Relaxed structures from a DFT study of these cases:
- MoCl5 adsorbed on a full inhibitor layer of bis(dimethylamino)dimethylsilane (bound by SiMe2(NMe2)2 → SiC6H17N2* + ½ H2; 1.9 per nm²) on bare Ru(0001)
- the reaction MoCl5 → MoCl4* + Cl* at a full inhibitor layer of bis(dimethylamino)dimethylsilane (bound by SiMe2(NMe2)2 → SiC6H17N2* + ½ H2; 1.9 per nm²) on bare Ru(0001)
- MoCl5 adsorbed on a full inhibitor layer of bis(dimethylamino)dimethylsilane (bound by SiMe2(NMe2)2 → SiC6H17N2* + ½ H2; 1.9 per nm²), less one molecule per cell, on bare Ru(0001)
- the reaction MoCl5 → MoCl4* + Cl* at a full inhibitor layer of bis(dimethylamino)dimethylsilane (bound by SiMe2(NMe2)2 → SiC6H17N2* + ½ H2; 1.9 per nm²), less one molecule per cell, on bare Ru(0001)

They can include metastable forms and reference structures, such as a clean host or a free molecule. Learned potentials proposed many of the starting structures, and made any amorphous part.

A slab (C18Cl5H51MoN6Ru100Si3, net moment 2 μB), relaxed in r2SCAN+rVV10 with the first 50 atoms held:
184
Lattice="13.485 0 0 -6.7425 11.6784 0 0 0 27.5" pbc="T T F"
Ru 0 1.557 6
Ru 2.697 1.557 6
Ru 5.394 1.557 6
Ru 8.091 1.557 6
Ru 10.788 1.557 6
Ru -1.349 3.893 6
Ru 1.348 3.893 6
Ru 4.045 3.893 6
Ru 6.742 3.893 6
Ru 9.439 3.893 6
Ru -2.697 6.229 6
Ru 0 6.229 6
Ru 2.697 6.229 6
Ru 5.394 6.229 6
Ru 8.091 6.229 6
Ru -4.046 8.564 6
Ru -1.349 8.564 6
Ru 1.348 8.564 6
Ru 4.045 8.564 6
Ru 6.742 8.564 6
Ru -5.394 10.9 6
Ru -2.697 10.9 6
Ru 0 10.9 6
Ru 2.697 10.9 6
Ru 5.394 10.9 6
Ru 1.348 0.779 8.126
Ru 4.045 0.779 8.126
Ru 6.742 0.779 8.126
Ru 9.439 0.779 8.126
Ru 12.136 0.779 8.126
Ru 0 3.114 8.126
Ru 2.697 3.114 8.126
Ru 5.394 3.114 8.126
Ru 8.091 3.114 8.126
Ru 10.788 3.114 8.126
Ru -1.349 5.45 8.126
Ru 1.348 5.45 8.126
Ru 4.045 5.45 8.126
Ru 6.742 5.45 8.126
Ru 9.439 5.45 8.126
Ru -2.697 7.786 8.126
Ru 0 7.786 8.126
Ru 2.697 7.786 8.126
Ru 5.394 7.786 8.126
Ru 8.091 7.786 8.126
Ru -4.046 10.121 8.126
Ru -1.349 10.121 8.126
Ru 1.348 10.121 8.126
Ru 4.045 10.121 8.126
Ru 6.742 10.121 8.126
Ru 8.086 1.552 10.243
Ru 10.799 1.559 10.248
Ru 5.398 6.219 10.247
Ru 8.088 6.226 10.244
Ru -1.35 8.583 10.215
Ru -5.399 10.907 10.24
Ru 2.698 10.898 10.25
Ru 5.393 10.902 10.247
Ru -0.007 1.564 10.269
Ru 2.692 1.555 10.251
Ru 5.394 1.557 10.251
Ru -1.339 3.881 10.25
Ru 1.347 3.888 10.264
Ru 4.058 3.889 10.256
Ru 6.731 3.894 10.268
Ru 9.444 3.891 10.251
Ru -2.701 6.227 10.254
Ru 0.004 6.233 10.256
Ru 2.705 6.222 10.251
Ru -4.049 8.566 10.258
Ru 1.347 8.562 10.266
Ru 4.042 8.567 10.264
Ru 6.742 8.572 10.252
Ru -2.685 10.899 10.256
Ru -0.012 10.895 10.258
Ru 4.047 0.745 12.29
Ru 6.74 0.738 12.292
Ru 1.39 0.776 12.285
Ru 9.401 0.765 12.267
Ru 2.684 3.095 12.278
Ru 8.101 3.103 12.267
Ru 10.737 3.117 12.33
Ru -1.354 5.438 12.28
Ru 1.356 5.475 12.276
Ru 4.02 5.467 12.341
Ru 9.444 5.465 12.278
Ru -2.711 7.788 12.316
Ru -0.002 7.788 12.326
Ru 2.681 7.79 12.297
Ru 5.385 7.819 12.277
Ru 8.11 7.818 12.28
Ru 1.379 10.132 12.316
Ru 4.032 10.089 12.291
Ru 6.759 10.11 12.283
Ru -4.083 10.151 12.292
Ru 12.129 0.748 12.356
Ru 0.017 3.134 12.41
Ru 5.405 3.092 12.374
Ru 6.776 5.469 12.354
Ru -1.354 10.12 12.414
C -1.418 8.649 13.963
H -2.351 7.935 14.112
H -0.518 7.907 14.135
C 10.407 3.05 14.447
H 5.736 7.589 14.441
H -1.402 5.093 14.488
C 3.876 5.623 14.477
H 7.541 7.717 14.465
N 12.078 0.62 14.58
H 3.348 2.881 14.612
N 5.443 3.098 14.625
N 6.81 5.728 14.571
H 4.164 10.531 14.647
H 0.689 0.287 14.7
H 9.959 0.359 14.705
N -0.19 3.334 14.696
H 8.905 5.865 14.74
H 9.53 2.471 14.755
H 7.506 2.614 14.753
H 0.34 5.381 14.782
H 3.822 6.666 14.816
H 1.647 9.884 14.82
H 6.433 10.509 14.78
H 6.395 1.25 14.879
H 4.252 1.373 14.851
H 10.281 4.053 14.862
H 2.968 5.148 14.858
C 6.664 7.166 14.863
H -3.814 10.184 14.869
C -0.511 4.739 15.035
C 4.211 2.439 15.106
C 4.138 11.556 15.051
C 6.502 11.559 15.106
H 1.4 2.034 15.233
C 6.554 2.295 15.172
Si 11.894 2.308 15.184
H 1.777 3.761 15.241
H 8.241 4.278 15.171
Si 5.366 4.83 15.175
C 8.072 5.344 15.24
H 0.566 11.151 15.438
C 1.019 3.02 15.483
C 1.131 10.267 15.734
H 2.757 0.007 15.782
Si -1.376 9.156 15.813
C -3.612 10.655 15.842
H 6.649 7.362 15.942
H 1.562 7.62 16.022
H -0.719 4.853 16.108
N -2.184 10.655 16.127
H 4.122 11.473 16.145
H 4.099 2.53 16.196
H 6.533 11.574 16.201
H 6.592 2.347 16.268
H 8.061 5.653 16.292
N 0.261 9.274 16.313
H -1.878 6.772 16.435
H 1.912 10.554 16.449
H -3.3 7.807 16.537
H 0.819 3.076 16.56
H -4.205 10.134 16.611
C -2.223 7.765 16.73
C 0.994 8.127 16.82
Cl 4.533 8.638 16.872
C 11.859 2.246 17.048
C 5.465 4.831 17.039
H 0.314 7.406 17.275
H 4.449 0.626 17.423
H 10.933 1.777 17.388
H 5.583 5.859 17.395
C -1.916 11.276 17.424
H -0.815 1.683 17.514
H -1.616 3.256 17.467
H 6.293 4.255 17.458
H 4.538 4.452 17.476
H 1.714 8.449 17.579
H -0.844 11.298 17.622
H -2.093 7.863 17.811
Cl 7.454 7.922 18.255
H -2.41 10.751 18.253
Mo 5.636 9.45 18.713
Cl -6.319 11.147 18.721
Cl 3.857 11.02 18.94
Cl 5.18 8.448 20.661

A slab (C18Cl5H51MoN6Ru100Si3, net moment 2 μB), relaxed in r2SCAN+rVV10 with the first 50 atoms held:
184
Lattice="13.485 0 0 -6.7425 11.6784 0 0 0 27.5" pbc="T T F"
Ru 0 1.557 6
Ru 2.697 1.557 6
Ru 5.394 1.557 6
Ru 8.091 1.557 6
Ru 10.788 1.557 6
Ru -1.349 3.893 6
Ru 1.348 3.893 6
Ru 4.045 3.893 6
Ru 6.742 3.893 6
Ru 9.439 3.893 6
Ru -2.697 6.229 6
Ru 0 6.229 6
Ru 2.697 6.229 6
Ru 5.394 6.229 6
Ru 8.091 6.229 6
Ru -4.046 8.564 6
Ru -1.349 8.564 6
Ru 1.348 8.564 6
Ru 4.045 8.564 6
Ru 6.742 8.564 6
Ru -5.394 10.9 6
Ru -2.697 10.9 6
Ru 0 10.9 6
Ru 2.697 10.9 6
Ru 5.394 10.9 6
Ru 1.348 0.779 8.126
Ru 4.045 0.779 8.126
Ru 6.742 0.779 8.126
Ru 9.439 0.779 8.126
Ru 12.136 0.779 8.126
Ru 0 3.114 8.126
Ru 2.697 3.114 8.126
Ru 5.394 3.114 8.126
Ru 8.091 3.114 8.126
Ru 10.788 3.114 8.126
Ru -1.349 5.45 8.126
Ru 1.348 5.45 8.126
Ru 4.045 5.45 8.126
Ru 6.742 5.45 8.126
Ru 9.439 5.45 8.126
Ru -2.697 7.786 8.126
Ru 0 7.786 8.126
Ru 2.697 7.786 8.126
Ru 5.394 7.786 8.126
Ru 8.091 7.786 8.126
Ru -4.046 10.121 8.126
Ru -1.349 10.121 8.126
Ru 1.348 10.121 8.126
Ru 4.045 10.121 8.126
Ru 6.742 10.121 8.126
Ru 8.086 1.551 10.242
Ru 10.799 1.558 10.247
Ru -1.339 3.88 10.249
Ru 5.399 6.218 10.248
Ru 8.088 6.226 10.245
Ru -1.35 8.583 10.214
Ru -5.4 10.907 10.241
Ru 5.393 10.902 10.246
Ru -0.007 1.563 10.269
Ru 2.692 1.555 10.25
Ru 5.394 1.558 10.25
Ru 1.347 3.888 10.261
Ru 4.058 3.89 10.257
Ru 6.73 3.894 10.268
Ru 9.445 3.891 10.252
Ru -2.701 6.226 10.254
Ru 0.004 6.234 10.256
Ru 2.706 6.223 10.252
Ru -4.049 8.566 10.258
Ru 1.347 8.563 10.267
Ru 4.041 8.566 10.265
Ru 6.742 8.572 10.253
Ru -2.685 10.899 10.256
Ru -0.012 10.894 10.258
Ru 2.697 10.897 10.25
Ru 4.045 0.748 12.292
Ru 6.74 0.735 12.288
Ru 1.39 0.775 12.285
Ru 9.401 0.764 12.267
Ru 2.685 3.093 12.277
Ru 8.103 3.104 12.267
Ru 10.74 3.12 12.33
Ru -1.352 5.438 12.279
Ru 1.356 5.475 12.276
Ru 4.02 5.464 12.342
Ru 9.444 5.466 12.28
Ru -2.711 7.786 12.315
Ru -0.002 7.789 12.327
Ru 2.679 7.792 12.3
Ru 5.387 7.817 12.28
Ru 8.111 7.82 12.279
Ru 1.379 10.132 12.316
Ru 4.029 10.089 12.29
Ru 6.759 10.112 12.283
Ru -4.083 10.151 12.293
Ru 12.127 0.748 12.358
Ru 0.019 3.131 12.404
Ru 5.403 3.092 12.373
Ru 6.778 5.468 12.355
Ru -1.354 10.119 12.415
C -1.422 8.647 13.964
H -2.356 7.932 14.109
H -0.519 7.907 14.134
C 10.429 3.092 14.448
H 5.682 7.572 14.411
H -1.329 5.1 14.508
C 3.873 5.589 14.48
H 7.486 7.744 14.453
N 12.053 0.626 14.584
N 5.486 3.089 14.623
N 6.805 5.738 14.574
H 0.656 0.244 14.729
H 9.927 0.41 14.694
H 7.571 2.709 14.673
H 3.404 2.781 14.693
N -0.159 3.311 14.683
H 4.101 10.564 14.658
H 6.538 1.286 14.81
H 9.545 2.533 14.77
H 0.421 5.346 14.775
H 8.895 5.929 14.757
H 3.799 6.626 14.831
C 6.619 7.177 14.845
H -3.777 10.183 14.826
H 6.366 10.491 14.793
H 4.379 1.314 14.894
H 10.326 4.102 14.852
H 2.975 5.093 14.857
H 1.602 10.016 14.866
C -0.439 4.721 15.039
H 1.423 1.975 15.138
C 6.65 2.333 15.118
C 6.456 11.538 15.121
C 4.094 11.592 15.052
Si 11.904 2.32 15.181
C 4.302 2.377 15.152
H 1.819 3.693 15.221
H 8.27 4.339 15.23
Si 5.374 4.817 15.176
C 8.072 5.401 15.264
C 1.055 2.951 15.442
H 0.522 11.202 15.634
H 1.57 7.65 15.837
Si -1.378 9.129 15.823
C 1.105 10.301 15.825
C -3.611 10.637 15.814
H -3.972 11.672 15.755
H 6.584 7.386 15.92
H -0.626 4.832 16.117
H 4.068 11.522 16.147
H 6.727 2.367 16.213
H 4.236 2.464 16.245
N -2.195 10.616 16.156
H 6.473 11.551 16.216
H 8.041 5.74 16.306
N 0.257 9.247 16.324
H -1.896 6.729 16.38
H 0.87 2.96 16.523
H -4.238 10.109 16.549
H 1.898 10.527 16.549
H -3.297 7.782 16.567
C -2.215 7.717 16.72
C 1.015 8.065 16.696
Cl 4.536 8.692 16.885
C 11.863 2.27 17.045
C 5.472 4.825 17.041
H 0.354 7.292 17.09
H 10.912 1.851 17.381
H 5.632 5.849 17.391
H 4.421 0.557 17.491
H -0.844 1.671 17.522
H -1.565 3.28 17.459
H 6.275 4.217 17.463
H 4.53 4.487 17.479
H 1.747 8.317 17.468
C -1.979 11.195 17.482
H -0.919 11.177 17.737
H -2.046 7.778 17.798
Cl 7.475 7.937 18.21
H -2.536 10.665 18.267
Mo 5.681 9.481 18.713
Cl -6.25 11.158 18.718
Cl 3.93 11.073 18.979
Cl 5.247 8.465 20.658

A slab (C18H51N6Ru100Si3), relaxed in r2SCAN+rVV10 with the first 50 atoms held:
178
Lattice="13.485 0 0 -6.7425 11.6784 0 0 0 25" pbc="T T F"
Ru 0 1.557 6
Ru 2.697 1.557 6
Ru 5.394 1.557 6
Ru 8.091 1.557 6
Ru 10.788 1.557 6
Ru -1.349 3.893 6
Ru 1.348 3.893 6
Ru 4.045 3.893 6
Ru 6.742 3.893 6
Ru 9.439 3.893 6
Ru -2.697 6.229 6
Ru 0 6.229 6
Ru 2.697 6.229 6
Ru 5.394 6.229 6
Ru 8.091 6.229 6
Ru -4.046 8.564 6
Ru -1.349 8.564 6
Ru 1.348 8.564 6
Ru 4.045 8.564 6
Ru 6.742 8.564 6
Ru -5.394 10.9 6
Ru -2.697 10.9 6
Ru 0 10.9 6
Ru 2.697 10.9 6
Ru 5.394 10.9 6
Ru 1.348 0.779 8.126
Ru 4.045 0.779 8.126
Ru 6.742 0.779 8.126
Ru 9.439 0.779 8.126
Ru 12.136 0.779 8.126
Ru 0 3.114 8.126
Ru 2.697 3.114 8.126
Ru 5.394 3.114 8.126
Ru 8.091 3.114 8.126
Ru 10.788 3.114 8.126
Ru -1.349 5.45 8.126
Ru 1.348 5.45 8.126
Ru 4.045 5.45 8.126
Ru 6.742 5.45 8.126
Ru 9.439 5.45 8.126
Ru -2.697 7.786 8.126
Ru 0 7.786 8.126
Ru 2.697 7.786 8.126
Ru 5.394 7.786 8.126
Ru 8.091 7.786 8.126
Ru -4.046 10.121 8.126
Ru -1.349 10.121 8.126
Ru 1.348 10.121 8.126
Ru 4.045 10.121 8.126
Ru 6.742 10.121 8.126
Ru 8.089 1.55 10.241
Ru 2.698 1.56 10.244
Ru 6.716 3.896 10.247
Ru 9.457 3.888 10.241
Ru 0.002 6.231 10.249
Ru 5.38 6.234 10.214
Ru -4.028 8.554 10.221
Ru -5.391 10.904 10.24
Ru 5.394 10.901 10.249
Ru -0.005 1.563 10.269
Ru 5.391 1.564 10.259
Ru 10.803 1.557 10.254
Ru -1.34 3.885 10.258
Ru 1.347 3.89 10.261
Ru 4.053 3.89 10.27
Ru -2.686 6.238 10.272
Ru 2.694 6.225 10.258
Ru 8.081 6.235 10.255
Ru -1.354 8.561 10.255
Ru 1.347 8.563 10.25
Ru 4.043 8.564 10.256
Ru 6.739 8.558 10.251
Ru -2.692 10.905 10.259
Ru 0.004 10.901 10.258
Ru 2.695 10.896 10.254
Ru 6.76 0.747 12.294
Ru 9.423 0.745 12.275
Ru 1.398 0.78 12.28
Ru 4.026 0.778 12.292
Ru 2.702 3.116 12.293
Ru 8.081 3.141 12.255
Ru 10.765 3.088 12.336
Ru 6.769 5.436 12.317
Ru 9.426 5.447 12.285
Ru -1.348 5.487 12.298
Ru 1.383 5.476 12.287
Ru 4.035 5.47 12.295
Ru 0.002 7.787 12.31
Ru 2.694 7.785 12.303
Ru 5.389 7.783 12.289
Ru 8.092 7.804 12.32
Ru -4.037 10.127 12.318
Ru -1.315 10.146 12.308
Ru 1.359 10.117 12.304
Ru 4.04 10.08 12.293
Ru 6.722 10.094 12.266
Ru 12.149 0.725 12.371
Ru 0.021 3.134 12.386
Ru 5.383 3.094 12.417
Ru -2.705 7.798 12.406
C 7.8 4.679 14.043
C -3.973 8.529 14.002
H 8.129 3.591 14.138
H 8.454 8.059 14.164
H -4.176 9.671 14.159
H 8.674 5.246 14.427
C 10.499 2.847 14.455
H -1.443 4.982 14.454
H 0.939 0.434 14.592
N 12.295 0.544 14.635
H 4.47 5.986 14.612
H -1.109 10.379 14.616
H 9.693 2.134 14.674
N -0.118 3.322 14.669
H 0.278 5.394 14.719
H 6.844 10.563 14.73
H 5.81 0.964 14.764
H 7.351 1.82 14.81
N 5.604 3.052 14.763
H -0.196 8.007 14.839
H 4.562 10.361 14.764
H 10.207 3.797 14.908
H 10.235 0.077 14.962
H 3.674 3.801 15.042
C -0.524 4.703 14.998
H 3.792 2.036 15.053
H 1.607 2.17 15.11
H 1.828 3.916 15.057
C -6.661 11.613 15.055
C 6.326 1.835 15.185
Si 12.037 2.232 15.175
C 4.481 11.365 15.204
Si 6.427 4.589 15.298
C 4.275 2.962 15.379
C 1.157 3.121 15.377
C 5.132 5.915 15.484
H -2.915 5.8 15.595
H 5.603 6.898 15.576
C -1.479 10.274 15.665
Si -3.314 8.268 15.754
H 7.346 8.539 15.839
H -2.383 10.881 15.755
C -0.551 8.081 15.889
N -1.734 8.9 16.009
H -0.725 4.819 16.073
H -6.541 11.631 16.148
H 6.336 1.742 16.279
H 8.622 3.083 16.295
C -3.38 6.489 16.297
H -0.74 7.073 16.256
H -0.694 10.698 16.306
H 4.592 11.275 16.293
H 4.496 5.75 16.357
H 9.061 6.185 16.419
H 4.342 2.965 16.479
H 1.025 3.184 16.466
H 0.271 8.514 16.471
C 7.722 8.774 16.837
N -4.374 9.2 16.79
N 7.105 4.42 16.89
C 12.044 2.2 17.06
C 8.222 3.547 17.193
H 7.088 9.567 17.248
H -2.891 6.381 17.271
H 11.126 1.725 17.415
H -0.598 1.668 17.508
H -1.441 3.216 17.465
H 7.575 7.883 17.472
H 9.041 4.108 17.665
H 7.929 2.747 17.888
H 5.868 5.811 17.885
C 6.624 5.06 18.1
C -3.916 9.607 18.108
H -2.868 9.899 18.074
H -4.505 10.462 18.462
H 7.452 5.562 18.619
H 6.198 4.332 18.806
H -4.023 8.806 18.859

A slab (C18Cl5H51MoN6Ru100Si3, net moment 0.7 μB), relaxed in r2SCAN+rVV10 with the first 50 atoms held:
184
Lattice="13.485 0 0 -6.7425 11.6784 0 0 0 27.5" pbc="T T F"
Ru 0 1.557 6
Ru 2.697 1.557 6
Ru 5.394 1.557 6
Ru 8.091 1.557 6
Ru 10.788 1.557 6
Ru -1.349 3.893 6
Ru 1.348 3.893 6
Ru 4.045 3.893 6
Ru 6.742 3.893 6
Ru 9.439 3.893 6
Ru -2.697 6.229 6
Ru 0 6.229 6
Ru 2.697 6.229 6
Ru 5.394 6.229 6
Ru 8.091 6.229 6
Ru -4.046 8.564 6
Ru -1.349 8.564 6
Ru 1.348 8.564 6
Ru 4.045 8.564 6
Ru 6.742 8.564 6
Ru -5.394 10.9 6
Ru -2.697 10.9 6
Ru 0 10.9 6
Ru 2.697 10.9 6
Ru 5.394 10.9 6
Ru 1.348 0.779 8.126
Ru 4.045 0.779 8.126
Ru 6.742 0.779 8.126
Ru 9.439 0.779 8.126
Ru 12.136 0.779 8.126
Ru 0 3.114 8.126
Ru 2.697 3.114 8.126
Ru 5.394 3.114 8.126
Ru 8.091 3.114 8.126
Ru 10.788 3.114 8.126
Ru -1.349 5.45 8.126
Ru 1.348 5.45 8.126
Ru 4.045 5.45 8.126
Ru 6.742 5.45 8.126
Ru 9.439 5.45 8.126
Ru -2.697 7.786 8.126
Ru 0 7.786 8.126
Ru 2.697 7.786 8.126
Ru 5.394 7.786 8.126
Ru 8.091 7.786 8.126
Ru -4.046 10.121 8.126
Ru -1.349 10.121 8.126
Ru 1.348 10.121 8.126
Ru 4.045 10.121 8.126
Ru 6.742 10.121 8.126
Ru 8.092 1.55 10.236
Ru -1.338 3.881 10.25
Ru 9.452 3.892 10.239
Ru 2.701 6.216 10.205
Ru 5.389 6.202 10.228
Ru 4.039 8.566 10.22
Ru 6.752 8.555 10.226
Ru -2.692 10.906 10.239
Ru -0.009 1.557 10.285
Ru 2.697 1.552 10.257
Ru 5.387 1.571 10.268
Ru 10.804 1.557 10.266
Ru 1.34 3.87 10.26
Ru 4.055 3.888 10.272
Ru 6.729 3.897 10.261
Ru -2.696 6.227 10.258
Ru 0.004 6.238 10.262
Ru 8.074 6.226 10.258
Ru -4.034 8.58 10.257
Ru -1.338 8.571 10.253
Ru 1.349 8.568 10.257
Ru -5.381 10.904 10.266
Ru 0.007 10.895 10.259
Ru 2.698 10.888 10.279
Ru 5.396 10.917 10.266
Ru 8.101 3.097 12.25
Ru 5.404 7.769 12.241
Ru 1.385 0.783 12.303
Ru 4.015 0.752 12.292
Ru 6.71 0.782 12.278
Ru 9.445 0.781 12.272
Ru 2.698 3.074 12.286
Ru 10.744 3.131 12.312
Ru -1.354 5.449 12.279
Ru 1.382 5.444 12.269
Ru 6.782 5.44 12.341
Ru 4.028 5.478 12.301
Ru 9.423 5.471 12.278
Ru -2.696 7.784 12.282
Ru 2.731 7.786 12.292
Ru 8.145 7.818 12.294
Ru -1.393 10.147 12.29
Ru 4.068 10.086 12.311
Ru 6.73 10.112 12.264
Ru 12.125 0.767 12.41
Ru 0.013 3.121 12.391
Ru 5.398 3.131 12.402
Ru -0.052 7.773 12.389
Ru -4.032 10.085 12.402
Ru 1.352 10.191 12.411
H 8.175 8.179 14.228
Cl 5.413 9.029 14.236
C -4.7 9.145 14.271
C 10.388 3.157 14.405
H 8.518 4.792 14.447
H -1.446 5.13 14.371
C 7.548 5.306 14.352
Cl 2.524 6.069 14.358
Mo 1.776 8.508 14.395
H 6.135 1.089 14.455
H -5.49 9.866 14.516
H 9.497 2.602 14.713
N 5.592 3.104 14.712
N -0.205 3.406 14.675
H 7.718 6.321 14.723
Cl 1.055 10.776 14.75
H 0.685 0.338 14.759
N 12.086 0.752 14.767
H 3.857 1.908 14.827
H 7.506 2.191 14.759
H 10.26 4.18 14.772
H 0.269 5.454 14.759
Cl -0.491 7.9 14.771
C 6.47 1.97 15.027
H 3.603 3.642 15.035
C -0.569 4.809 14.966
H 4.056 10.751 15.043
H 9.983 0.623 15.054
H 1.459 2.177 15.146
H -3.12 6.62 15.09
H -3.449 11.402 15.144
Si 11.864 2.458 15.199
H 1.737 3.916 15.236
C 4.265 2.817 15.277
C 10.887 0.101 15.365
C 13.298 0.174 15.4
C 1.024 3.126 15.447
H 4.901 6.592 15.377
Si 6.331 4.578 15.528
H 6.431 10.782 15.536
H -1.74 11.588 15.537
C -2.705 11.26 15.934
H -0.858 4.959 16.015
Si -3.916 8.808 15.968
H 6.435 1.699 16.091
C 5.053 5.795 16.101
C -3.392 7.012 16.077
H 4.077 5.382 16.348
N -2.634 9.879 16.33
H 0.004 0.612 16.386
H 4.306 2.685 16.368
H 9.047 3.914 16.41
H 7.143 7.535 16.39
H 10.941 0.105 16.46
H 0.829 3.126 16.526
H 9.274 6.404 16.47
Cl 2.796 8.571 16.537
H -2.535 6.883 16.741
H 3.783 0.25 16.776
N 7.049 4.049 17.022
H 5.442 6.253 17.012
H -0.655 9.955 17.028
C 11.761 2.579 17.079
H 8.447 2.458 17.225
C 8.393 3.561 17.202
C 7.159 8.236 17.224
H 6.226 8.816 17.169
N -5.153 9.073 17.159
H 10.816 2.146 17.412
H -1.739 3.624 17.396
C -1.653 9.655 17.369
H -0.926 2.081 17.633
H -1.604 8.601 17.645
H 5.221 4.154 18.069
H -4.21 10.672 18.123
C 6.226 3.751 18.18
H 8.803 3.922 18.155
H 7.125 7.648 18.156
C -5.109 10.063 18.208
H -5.984 10.731 18.172
H -1.884 10.23 18.28
H 6.139 2.666 18.354
H 6.665 4.189 19.086
H -5.108 9.594 19.204

A slab (C18Cl5H51MoN6Ru100Si3, net moment 0.7 μB), relaxed in r2SCAN+rVV10 with the first 50 atoms held:
184
Lattice="13.485 0 0 -6.7425 11.6784 0 0 0 27.5" pbc="T T F"
Ru 0 1.557 6
Ru 2.697 1.557 6
Ru 5.394 1.557 6
Ru 8.091 1.557 6
Ru 10.788 1.557 6
Ru -1.349 3.893 6
Ru 1.348 3.893 6
Ru 4.045 3.893 6
Ru 6.742 3.893 6
Ru 9.439 3.893 6
Ru -2.697 6.229 6
Ru 0 6.229 6
Ru 2.697 6.229 6
Ru 5.394 6.229 6
Ru 8.091 6.229 6
Ru -4.046 8.564 6
Ru -1.349 8.564 6
Ru 1.348 8.564 6
Ru 4.045 8.564 6
Ru 6.742 8.564 6
Ru -5.394 10.9 6
Ru -2.697 10.9 6
Ru 0 10.9 6
Ru 2.697 10.9 6
Ru 5.394 10.9 6
Ru 1.348 0.779 8.126
Ru 4.045 0.779 8.126
Ru 6.742 0.779 8.126
Ru 9.439 0.779 8.126
Ru 12.136 0.779 8.126
Ru 0 3.114 8.126
Ru 2.697 3.114 8.126
Ru 5.394 3.114 8.126
Ru 8.091 3.114 8.126
Ru 10.788 3.114 8.126
Ru -1.349 5.45 8.126
Ru 1.348 5.45 8.126
Ru 4.045 5.45 8.126
Ru 6.742 5.45 8.126
Ru 9.439 5.45 8.126
Ru -2.697 7.786 8.126
Ru 0 7.786 8.126
Ru 2.697 7.786 8.126
Ru 5.394 7.786 8.126
Ru 8.091 7.786 8.126
Ru -4.046 10.121 8.126
Ru -1.349 10.121 8.126
Ru 1.348 10.121 8.126
Ru 4.045 10.121 8.126
Ru 6.742 10.121 8.126
Ru 8.093 1.553 10.24
Ru 9.456 3.889 10.236
Ru 2.702 6.218 10.203
Ru 5.383 6.204 10.222
Ru -4.021 8.552 10.233
Ru 4.042 8.565 10.214
Ru 6.755 8.554 10.23
Ru -0.007 1.563 10.286
Ru 2.695 1.559 10.251
Ru 5.392 1.567 10.268
Ru 10.806 1.557 10.275
Ru -1.339 3.883 10.259
Ru 1.342 3.873 10.261
Ru 4.053 3.89 10.275
Ru 6.724 3.896 10.253
Ru -2.684 6.236 10.266
Ru -0.001 6.237 10.265
Ru 8.077 6.224 10.253
Ru -1.343 8.563 10.261
Ru 1.349 8.568 10.257
Ru -5.39 10.909 10.254
Ru -2.689 10.9 10.259
Ru 0.007 10.897 10.259
Ru 2.702 10.889 10.284
Ru 5.404 10.918 10.257
Ru 5.411 7.761 12.242
Ru 1.386 0.785 12.297
Ru 4.025 0.764 12.286
Ru 6.71 0.778 12.283
Ru 9.458 0.779 12.28
Ru 2.698 3.074 12.285
Ru 8.086 3.144 12.26
Ru 10.764 3.108 12.32
Ru 6.772 5.419 12.332
Ru -1.359 5.461 12.292
Ru 1.386 5.452 12.271
Ru 4.029 5.481 12.304
Ru 9.433 5.455 12.273
Ru 2.743 7.789 12.284
Ru 8.124 7.788 12.289
Ru -4.032 10.127 12.318
Ru 4.079 10.096 12.307
Ru 6.731 10.092 12.264
Ru -1.37 10.16 12.292
Ru 12.144 0.753 12.411
Ru 0.018 3.135 12.39
Ru 5.384 3.099 12.404
Ru -2.756 7.835 12.409
Ru -0.054 7.774 12.377
Ru 1.36 10.186 12.404
C 7.741 4.708 14.122
C -4.014 8.564 14.078
H 8.147 3.647 14.158
H 8.426 8.068 14.177
Cl 5.585 9.068 14.2
H -4.306 9.69 14.157
C 10.478 2.953 14.42
H -1.492 5.022 14.41
Cl 2.492 6.037 14.389
Mo 1.869 8.497 14.404
H 5.929 0.94 14.536
H 8.595 5.315 14.484
H 0.91 0.482 14.615
H 9.652 2.276 14.664
N 5.574 3.001 14.715
N -0.146 3.387 14.691
H 0.209 5.461 14.744
Cl 1.288 10.816 14.747
N 12.282 0.673 14.794
H 7.397 1.901 14.823
H 10.203 3.938 14.804
Cl -0.399 7.909 14.754
H 3.804 1.887 14.927
H 3.601 3.644 14.966
C -0.581 4.768 14.986
H 4.18 10.713 15.043
C 6.343 1.8 15.081
H 1.605 2.275 15.109
H 5.075 6.509 15.064
Si 11.986 2.363 15.227
C 0.102 0.171 15.289
C 4.235 2.826 15.291
H 6.86 10.765 15.328
H -3.07 11.061 15.267
H 1.736 4.017 15.353
Si 6.429 4.459 15.421
C 1.089 3.157 15.472
H -1.318 10.945 15.462
C 4.448 11.64 15.528
H 10.288 0.571 15.567
H -2.624 6.183 15.785
C 5.222 5.789 15.866
H 7.207 7.494 15.926
H -0.834 4.906 16.045
Si -3.651 8.435 15.961
C -2.276 10.815 15.978
H 4.243 5.398 16.137
H 6.266 1.583 16.155
H 0.318 0.548 16.297
H 9.036 3.485 16.326
H 4.267 2.795 16.392
H 9.201 6.098 16.39
C -3.348 6.66 16.442
H 0.872 3.049 16.542
Cl 2.997 8.54 16.489
N -2.393 9.467 16.47
H 4.76 11.417 16.553
H 5.593 6.324 16.737
C 7.273 8.088 16.838
N -5.092 8.997 16.764
H -2.317 11.551 16.799
H 6.321 8.623 16.94
N 7.111 4.023 16.957
C 11.891 2.463 17.11
H -0.4 9.437 17.135
C 8.378 3.365 17.181
H 10.931 2.059 17.436
H 8.266 2.286 17.379
H -1.554 3.497 17.458
H -2.993 6.58 17.473
C -1.405 9.167 17.483
H -0.816 1.908 17.639
H 7.361 7.389 17.689
H -1.392 8.106 17.726
C -5.028 9.86 17.928
H -4.183 10.542 17.858
H 5.343 4.488 18.014
H -5.948 10.453 18.008
H 8.884 3.804 18.051
C 6.297 3.986 18.16
H -1.6 9.731 18.409
H 6.093 2.951 18.476
H -4.931 9.291 18.868
H 6.815 4.482 18.991
